Relaxed structures: Sr2BiH2

In Sr2BiH2, a fraction x of the Bi atoms was replaced by Mo. Every composition used one cell of 10 atoms with 2 of these sites, and the atoms and the lattice relaxed.

Sr2BiH2 (I4/mmm), relaxed in BEEF-vdW (VASP):
{"group": "I4/mmm", "cell": {"a": 4.123, "c": 14.383}, "sites": [["Bi", "2a", 0, 0, 0], ["H", "4d", 0, 0.5, 0.25], ["Sr", "4e", 0, 0, 0.3469]]}

Sr2BiH2 (I4/mmm), relaxed in HISS (our DFT code):
{"group": "I4/mmm", "cell": {"a": 4.049, "c": 14.239}, "sites": [["Bi", "2a", 0, 0, 0], ["H", "4d", 0, 0.5, 0.25], ["Sr", "4e", 0, 0, 0.3476]]}

Sr4BiMoH4 (Cmmm), spin-polarized, unstable to distortion according to a learned potential, relaxed in PBEsol (our DFT code):
{"group": "Cmmm", "cell": {"a": 5.609, "b": 14.158, "c": 5.611}, "sites": [["Bi", "2c", 0, 0.5, 0.5], ["H", "8m", 0.25, 0.25, 0.249], ["Mo", "2a", 0, 0, 0], ["Sr", "4i", 0, 0.3468, 0], ["Sr", "4j", 0, 0.1528, 0.5]]}

Sr4BiMoH4 (Cmmm), spin-polarized, unstable to distortion according to a learned potential, relaxed in BEEF-vdW (VASP):
{"group": "Cmmm", "cell": {"a": 5.802, "b": 14.391, "c": 5.802}, "sites": [["Bi", "2c", 0, 0.5, 0.5], ["H", "8m", 0.25, 0.25, 0.2487], ["Mo", "2a", 0, 0, 0], ["Sr", "4i", 0, 0.346, 0], ["Sr", "4j", 0, 0.1538, 0.5]]}

Sr4BiMoH4 (Cmmm), spin-polarized, unstable to distortion according to a learned potential, relaxed in HSE06 (our DFT code):
{"group": "Cmmm", "cell": {"a": 5.803, "b": 14.011, "c": 5.801}, "sites": [["Bi", "2c", 0, 0.5, 0.5], ["H", "8m", 0.25, 0.25, 0.2461], ["Mo", "2a", 0, 0, 0], ["Sr", "4i", 0, 0.3475, 0], ["Sr", "4j", 0, 0.1539, 0.5]]}

Sr4BiMoH4 (Cmmm), spin-polarized, unstable to distortion according to a learned potential, relaxed in HISS (our DFT code):
{"group": "Cmmm", "cell": {"a": 5.828, "b": 13.925, "c": 5.825}, "sites": [["Bi", "2c", 0, 0.5, 0.5], ["H", "8m", 0.25, 0.25, 0.2451], ["Mo", "2a", 0, 0, 0], ["Sr", "4i", 0, 0.3474, 0], ["Sr", "4j", 0, 0.1545, 0.5]]}

Sr2MoH2 (Fmmm), spin-polarized, relaxed in r2SCAN (our DFT code):
{"group": "Fmmm", "cell": {"a": 5.755, "b": 5.756, "c": 14.363}, "sites": [["H", "8f", 0.25, 0.25, 0.25], ["Mo", "4a", 0, 0, 0], ["Sr", "8i", 0, 0, 0.345]]}

Sr2MoH2 (Fmmm), spin-polarized, relaxed in PBEsol (our DFT code):
{"group": "Fmmm", "cell": {"a": 5.471, "b": 5.475, "c": 14.136}, "sites": [["H", "8f", 0.25, 0.25, 0.25], ["Mo", "4a", 0, 0, 0], ["Sr", "8i", 0, 0, 0.3501]]}

Sr2MoH2 (Fmmm), spin-polarized, relaxed in HSE06 (our DFT code):
{"group": "Fmmm", "cell": {"a": 5.791, "b": 5.792, "c": 14.459}, "sites": [["H", "8f", 0.25, 0.25, 0.25], ["Mo", "4a", 0, 0, 0], ["Sr", "8i", 0, 0, 0.3447]]}

Sr2MoH2 (Fmmm), spin-polarized, relaxed in HISS (our DFT code) (doubtful):
{"group": "Fmmm", "cell": {"a": 5.908, "b": 5.911, "c": 14.317}, "sites": [["H", "8f", 0.25, 0.25, 0.25], ["Mo", "4a", 0, 0, 0], ["Sr", "8i", 0, 0, 0.343]]}
